Relaxed surfaces of PbSe (Fm-3m)

Miller indices refer to the conventional cell with roughly a = 6.1 Å. A slab's termination, or an adsorbate's site, needn't be the most stable one. Unless it was free, the lattice is the bulk crystal's, which may come from another functional.

A (110) slab with N added as an adsorbate (1 N, 8 Pb and 8 Se atoms, net moment 0.3 μB), relaxed in RPBE with the first 10 atoms held:
17
Lattice="6.2963 0 0 0 8.9043 0 0 0 23.3243" pbc="T T F"
Se 3.148 0 5.977
Pb 0 0 6.178
Pb 3.148 1.99 8.069
Se 0 2.113 8.117
Se 0 6.791 8.117
Pb 3.148 6.914 8.069
Pb 0 0 10.201
Se 3.148 0 10.181
Pb 0 4.452 10.623
Se 3.148 4.452 10.643
Pb 3.066 2.242 12.5
Se 5.997 2.355 12.74
Pb 3.382 6.548 12.736
Se 0.261 6.64 12.664
Pb 6.095 4.607 14.61
N 3.819 5.198 14.588
Se 2.767 3.784 15.003

A (110) slab (8 Pb and 8 Se atoms), relaxed in RPBE with the first 10 atoms held:
16
Lattice="6.2963 0 0 0 8.9043 0 0 0 23.3243" pbc="T T F"
Se 3.148 0 5.977
Pb 0 0 6.178
Pb 3.148 1.99 8.069
Se 0 2.113 8.117
Se 0 6.791 8.117
Pb 3.148 6.914 8.069
Pb 0 0 10.201
Se 3.148 0 10.181
Pb 0 4.452 10.623
Se 3.148 4.452 10.643
Se 6.29 2.325 12.719
Se 6.295 6.58 12.715
Pb 3.157 2.458 12.761
Pb 3.156 6.446 12.758
Pb 0.032 4.454 14.656
Se 3.135 4.451 14.87

A (110) slab with H added as an adsorbate (1 H, 8 Pb and 8 Se atoms, net moment 0.3 μB), relaxed in RPBE with the first 10 atoms held:
17
Lattice="6.2963 0 0 0 8.9043 0 0 0 23.3243" pbc="T T F"
Se 3.148 0 5.977
Pb 0 0 6.178
Pb 3.148 1.99 8.069
Se 0 2.113 8.117
Se 0 6.791 8.117
Pb 3.148 6.914 8.069
Pb 0 0 10.201
Se 3.148 0 10.181
Pb 0 4.452 10.623
Se 3.148 4.452 10.643
Pb 3.063 2.176 12.371
Pb 3.167 6.619 12.586
Se 6.287 6.637 12.67
Se 6.29 2.389 12.76
Pb 0.006 4.577 14.648
H 3.151 3.412 14.65
Se 3.11 4.847 15.146

A (110) slab with H added as an adsorbate (1 H, 8 Pb and 8 Se atoms, net moment 0.3 μB), relaxed in RPBE with the first 10 atoms held:
17
Lattice="6.2963 0 0 0 8.9043 0 0 0 23.3243" pbc="T T F"
Se 3.148 0 5.977
Pb 0 0 6.178
Pb 3.148 1.99 8.069
Se 0 2.113 8.117
Se 0 6.791 8.117
Pb 3.148 6.914 8.069
Pb 0 0 10.201
Se 3.148 0 10.181
Pb 0 4.452 10.623
Se 3.148 4.452 10.643
Pb 3.154 2.269 12.506
Pb 3.146 6.583 12.582
Se 6.286 2.339 12.744
Se 0.016 6.602 12.685
Pb 0.018 4.483 14.638
Se 3.182 4.786 15.179
H 3.214 6.048 15.991

A (110) slab with H added as an adsorbate (1 H, 8 Pb and 8 Se atoms, net moment 1 μB), relaxed in RPBE with the first 10 atoms held:
17
Lattice="6.2963 0 0 0 8.9043 0 0 0 23.3243" pbc="T T F"
Se 3.148 0 5.977
Pb 0 0 6.178
Pb 3.148 1.99 8.069
Se 0 2.113 8.117
Se 0 6.791 8.117
Pb 3.148 6.914 8.069
Pb 0 0 10.201
Se 3.148 0 10.181
Pb 0 4.452 10.623
Se 3.148 4.452 10.643
Se 0.024 2.278 12.679
Pb 2.992 2.259 12.828
Pb 3.134 6.431 12.812
Se 6.295 6.545 12.755
H 3.126 0.543 13.745
Pb 6.265 4.383 14.651
Se 3.147 4.294 14.855

A (110) slab with H added as an adsorbate (1 H, 8 Pb and 8 Se atoms, net moment 1 μB), relaxed in RPBE with the first 10 atoms held:
17
Lattice="6.2963 0 0 0 8.9043 0 0 0 23.3243" pbc="T T F"
Se 3.148 0 5.977
Pb 0 0 6.178
Pb 3.148 1.99 8.069
Se 0 2.113 8.117
Se 0 6.791 8.117
Pb 3.148 6.914 8.069
Pb 0 0 10.201
Se 3.148 0 10.181
Pb 0 4.452 10.623
Se 3.148 4.452 10.643
Se 0.048 2.252 12.646
Pb 3.106 2.426 12.741
Se 6.295 6.584 12.735
Pb 3.085 6.437 12.767
Pb 6.07 4.535 14.703
Se 3.176 4.418 14.849
H 0.055 5.463 16.355
